Relaxed structures: Pm-3m KMgF3(100) on F-43m GaAs(100)

2 cells of KMgF3(100) on 2 of GaAs(100), with [01-1] along [001]; the film is strained by +1.1% and +1.1% in the plane and −0.4% along its normal. The learned potential PET-MAD placed the film on the substrate, for up to three pairs of terminations. DFT then relaxed up to 6 Å on each side of the interface, with the rest of the substrate held and the rest of the film rigid, and the same atoms of each slab alone.

The interface (16 As, 30 F, 16 Ga, 10 K and 10 Mg atoms), relaxed in r2SCAN+rVV10:
82
Lattice="3.9949 3.9949 0 -3.9949 3.9949 0 0 0 53.76" pbc="T T F"
Ga -3.994 3.994 6.58
As -0.006 2.286 6.675
As -0.003 5.702 6.674
Ga 1.994 1.995 8.182
Ga 1.993 5.991 8.181
As -2 3.992 9.63
As 1.999 3.991 9.629
Ga 0 0 11.037
Ga 0 3.995 11.037
As 0 1.998 12.45
As 0 5.992 12.45
Ga -1.998 1.998 13.862
Ga 1.998 1.998 13.862
As -1.998 3.995 15.275
As 1.997 3.995 15.275
Ga 0 0 16.687
Ga 0 3.995 16.687
As 0 1.998 18.099
As 0 5.992 18.099
Ga -1.998 1.998 19.512
Ga 1.998 1.998 19.512
As -1.998 3.995 20.924
As 1.997 3.995 20.924
Ga 0 0.002 22.34
Ga 0 3.996 22.325
As 0.001 2.01 23.74
As 0.001 5.983 23.739
Ga -1.997 2 25.16
Ga 1.999 2 25.16
As -2.273 3.998 26.624
As 2.275 3.998 26.624
Ga 0.001 3.998 27.106
F -0.001 4.003 29.148
F -1.998 2.005 29.498
F 1.996 2.005 29.498
Mg -2.092 4.003 29.476
Mg 2.09 4.003 29.477
F -0.001 0.008 29.691
K -0.001 2.014 31.423
F -1.867 4.003 31.425
F 1.865 4.003 31.425
K -0.001 5.992 31.423
F -0.001 0.008 33.349
F -1.999 2.005 33.398
F 1.997 2.005 33.398
Mg -1.988 4.003 33.397
Mg 1.987 4.003 33.397
F -0.001 4.003 33.451
K -0.001 2.005 35.37
F -1.998 4.003 35.37
F 1.997 4.003 35.37
K -0.001 6 35.37
F -0.001 0.008 37.337
F -1.998 2.005 37.337
F 1.997 2.005 37.337
Mg -1.998 4.003 37.337
F -0.001 4.003 37.337
Mg 1.997 4.003 37.337
K -0.001 2.005 39.304
F -1.998 4.003 39.304
F 1.997 4.003 39.304
K -0.001 6 39.304
F -0.001 0.008 41.271
F -1.998 2.005 41.271
F 1.997 2.005 41.271
Mg -1.998 4.003 41.271
F -0.001 4.003 41.271
Mg 1.997 4.003 41.271
K -0.004 2.001 43.23
F -2 4.003 43.245
F 1.995 4.003 43.245
K -0.004 5.996 43.23
F -0.002 0.008 45.209
F -1.999 2.005 45.209
F 1.996 2.005 45.209
Mg -2.001 4.003 45.226
F -0.002 4.003 45.209
Mg 1.994 4.003 45.226
K -0.002 2.004 47.104
K -0.002 5.999 47.104
F -2.001 4.003 47.192
F 1.994 4.003 47.192

The strained slab of Pm-3m KMgF3(100) alone (30 F, 10 K and 10 Mg atoms), relaxed in r2SCAN+rVV10:
50
Lattice="3.9949 3.9949 0 -3.9949 3.9949 0 0 0 32" pbc="T T F"
F -0.003 0.01 7.104
F -2.002 2.008 7.102
F 1.992 2.008 7.102
F -0.003 4.005 7.104
Mg -2 4.005 7.21
Mg 1.995 4.005 7.21
K -0.001 2.007 9.079
F -2 4.005 9.139
F 1.995 4.005 9.139
K -0.001 6.002 9.079
F 0 0.01 11.099
F -1.999 2.008 11.101
F 1.996 2.007 11.101
Mg -1.997 4.006 11.108
F 0 4.005 11.099
Mg 1.998 4.006 11.108
K 0.001 2.007 13.076
F -1.997 4.005 13.076
F 1.998 4.005 13.076
K 0.001 6.002 13.076
F 0.001 0.01 15.043
F -1.997 2.007 15.043
F 1.998 2.007 15.043
Mg -1.997 4.005 15.043
F 0.001 4.005 15.043
Mg 1.998 4.005 15.043
K 0.001 2.007 17.01
F -1.997 4.005 17.01
F 1.998 4.005 17.01
K 0.001 6.002 17.01
F 0.001 0.01 18.977
F -1.997 2.007 18.977
F 1.998 2.007 18.977
Mg -1.997 4.005 18.977
F 0.001 4.005 18.977
Mg 1.998 4.005 18.977
K -0.002 2.003 20.936
K -0.002 5.998 20.936
F -1.998 4.005 20.951
F 1.997 4.005 20.951
F -0.001 0.01 22.915
F -1.997 2.007 22.915
F 1.998 2.007 22.915
Mg -2 4.005 22.932
F -0.001 4.005 22.915
Mg 1.995 4.005 22.932
K 0 2.006 24.81
K 0 6.001 24.81
F -2 4.005 24.898
F 1.995 4.005 24.898

The interface (16 As, 30 F, 16 Ga, 10 K and 10 Mg atoms), relaxed in r2SCAN+rVV10:
82
Lattice="3.9949 3.9949 0 -3.9949 3.9949 0 0 0 53.76" pbc="T T F"
Ga -3.994 3.994 6.529
As -0.006 2.286 6.624
As -0.003 5.702 6.624
Ga 1.994 1.995 8.132
Ga 1.993 5.991 8.131
As -2 3.992 9.579
As 1.999 3.991 9.578
Ga 0 0 10.987
Ga 0 3.995 10.987
As 0 1.998 12.399
As 0 5.992 12.399
Ga -1.998 1.998 13.811
Ga 1.998 1.998 13.811
As -1.998 3.995 15.224
As 1.997 3.995 15.224
Ga 0 0 16.636
Ga 0 3.995 16.636
As 0 1.998 18.049
As 0 5.992 18.049
Ga -1.998 1.998 19.461
Ga 1.998 1.998 19.461
As -1.998 3.995 20.874
As 1.997 3.995 20.874
Ga 0 0 22.289
Ga 0 3.994 22.287
As 0 1.997 23.699
As -0.001 5.992 23.699
Ga -1.998 5.99 25.117
Ga 1.997 5.99 25.117
As -2.271 3.993 26.608
As 2.27 3.993 26.608
Ga -0.001 3.99 27.137
F -0.001 3.981 29.289
K -1.996 5.981 29.48
K 1.995 5.979 29.479
F -0.002 7.968 29.52
F -0.002 2.004 31.417
F -1.977 3.979 31.426
Mg -0.002 3.979 31.424
F 1.974 3.978 31.426
F -0.001 5.953 31.421
Mg -0.001 7.974 31.41
F -0.002 3.978 33.398
K -1.998 5.977 33.398
K 1.997 5.975 33.397
F -0.002 7.974 33.386
F -0.002 1.981 35.366
F -1.999 3.978 35.366
Mg -0.002 3.978 35.366
F 1.996 3.978 35.366
F -0.002 5.976 35.366
Mg -0.002 7.973 35.366
F -0.002 3.978 37.333
K -1.999 5.976 37.333
K 1.996 5.976 37.333
F -0.002 7.973 37.333
F -0.002 1.981 39.3
F -1.999 3.978 39.3
Mg -0.002 3.978 39.3
F 1.996 3.978 39.3
F -0.002 5.976 39.3
Mg -0.002 7.973 39.3
F -0.002 3.978 41.267
K -1.999 5.976 41.267
K 1.996 5.976 41.267
F -0.002 7.973 41.267
F -0.004 1.981 43.242
F -2 3.979 43.244
Mg -0.001 3.98 43.234
F 1.995 3.979 43.244
F -0.004 5.976 43.242
Mg -0.001 7.975 43.234
F -0.004 3.979 45.205
F -0.004 7.974 45.205
K -2.002 5.975 45.264
K 1.994 5.975 45.264
Mg -0.004 3.978 47.134
Mg -0.004 7.973 47.134
F -0.008 1.98 47.245
F -2.002 3.979 47.242
F 1.993 3.979 47.242
F -0.008 5.975 47.245

The strained slab of Pm-3m KMgF3(100) alone (30 F, 10 K and 10 Mg atoms), relaxed in r2SCAN+rVV10:
50
Lattice="3.9949 3.9949 0 -3.9949 3.9949 0 0 0 32" pbc="T T F"
F -0.004 3.979 7.101
F -0.004 7.974 7.101
K -2.001 5.975 7.189
K 1.994 5.975 7.189
F -0.004 1.981 9.086
F -2.001 3.978 9.086
Mg -0.004 3.978 9.061
F 1.994 3.978 9.086
F -0.004 5.976 9.086
Mg -0.004 7.974 9.061
F -0.003 3.979 11.047
F -0.003 7.974 11.047
K -2 5.976 11.061
K 1.995 5.976 11.061
F -0.002 1.981 13.022
F -2 3.979 13.022
Mg -0.002 3.979 13.022
F 1.995 3.979 13.022
F -0.002 5.976 13.022
Mg -0.002 7.974 13.022
F -0.002 3.979 14.989
K -2 5.976 14.989
K 1.995 5.976 14.989
F -0.002 7.974 14.989
F -0.002 1.981 16.956
F -2 3.979 16.956
Mg -0.002 3.979 16.956
F 1.995 3.979 16.956
F -0.002 5.976 16.956
Mg -0.002 7.974 16.956
F -0.002 3.979 18.922
K -2 5.976 18.922
K 1.995 5.976 18.922
F -0.002 7.974 18.922
F -0.005 1.982 20.898
F -2.001 3.979 20.9
Mg -0.002 3.981 20.89
F 1.994 3.979 20.9
F -0.005 5.977 20.898
Mg -0.002 7.976 20.89
F -0.005 3.979 22.861
K -2.002 5.976 22.92
K 1.993 5.976 22.92
F -0.005 7.974 22.861
Mg -0.005 3.978 24.79
Mg -0.005 7.973 24.79
F -0.009 1.98 24.901
F -2.003 3.979 24.898
F 1.992 3.979 24.898
F -0.009 5.975 24.901

The interface (16 As, 30 F, 16 Ga, 10 K and 10 Mg atoms), relaxed in r2SCAN+rVV10:
82
Lattice="3.9949 3.9949 0 -3.9949 3.9949 0 0 0 57.6" pbc="T T F"
As 0.002 5.972 6.913
Ga -1.498 5.989 8.698
Ga 1.494 5.989 8.705
As -1.999 3.994 10.024
As 1.998 3.991 10.026
Ga 0 0.022 11.458
Ga -0.001 3.974 11.457
As 0 1.998 12.873
As 0 5.992 12.873
Ga -1.998 1.998 14.285
Ga 1.998 1.998 14.285
As -1.998 3.995 15.697
As 1.997 3.995 15.697
Ga 0 0 17.11
Ga 0 3.995 17.11
As 0 1.998 18.522
As 0 5.992 18.522
Ga -1.998 1.998 19.935
Ga 1.998 1.998 19.935
As -1.998 3.995 21.347
As 1.997 3.995 21.347
Ga 0 0 22.76
Ga 0 3.995 22.76
As -0.007 1.996 24.18
As 0.008 5.992 24.163
Ga -1.979 5.989 25.57
Ga 1.978 5.99 25.603
As -1.98 4.01 27.023
As 2.009 3.973 27.022
Ga 0.015 0.501 28.353
Ga 0.015 3.463 28.361
As -0.136 1.972 30.147
F -0.132 0.246 32.854
F -0.131 4.244 32.855
K -2.156 2.252 32.952
K 1.894 2.252 32.951
Mg -0.13 0.254 34.819
F -0.129 2.247 34.846
F -2.128 4.245 34.849
Mg -0.13 4.241 34.816
F 1.868 4.246 34.849
F -0.129 6.243 34.851
F -0.129 0.251 36.807
K -2.126 2.247 36.817
K 1.87 2.247 36.817
F -0.129 4.243 36.806
Mg -0.128 0.249 38.78
F -0.128 2.247 38.78
F -2.126 4.244 38.78
Mg -0.128 4.244 38.78
F 1.869 4.244 38.78
F -0.128 6.242 38.78
F -0.128 0.249 40.747
K -2.126 2.247 40.747
K 1.869 2.247 40.747
F -0.128 4.244 40.747
Mg -0.128 0.249 42.714
F -0.128 2.247 42.714
F -2.126 4.244 42.714
Mg -0.128 4.244 42.714
F 1.869 4.244 42.714
F -0.128 6.242 42.714
F -0.128 0.249 44.681
K -2.126 2.247 44.681
K 1.869 2.247 44.681
F -0.128 4.244 44.681
Mg -0.128 0.251 46.649
Mg -0.128 4.246 46.649
F -0.131 2.247 46.657
F -2.127 4.245 46.659
F 1.868 4.245 46.659
F -0.131 6.242 46.657
F -0.131 0.25 48.62
F -0.131 4.245 48.62
K -2.128 2.246 48.679
K 1.867 2.246 48.679
Mg -0.131 0.249 50.549
Mg -0.131 4.244 50.549
F -0.135 2.246 50.66
F -2.129 4.245 50.657
F 1.866 4.245 50.657
F -0.135 6.241 50.66
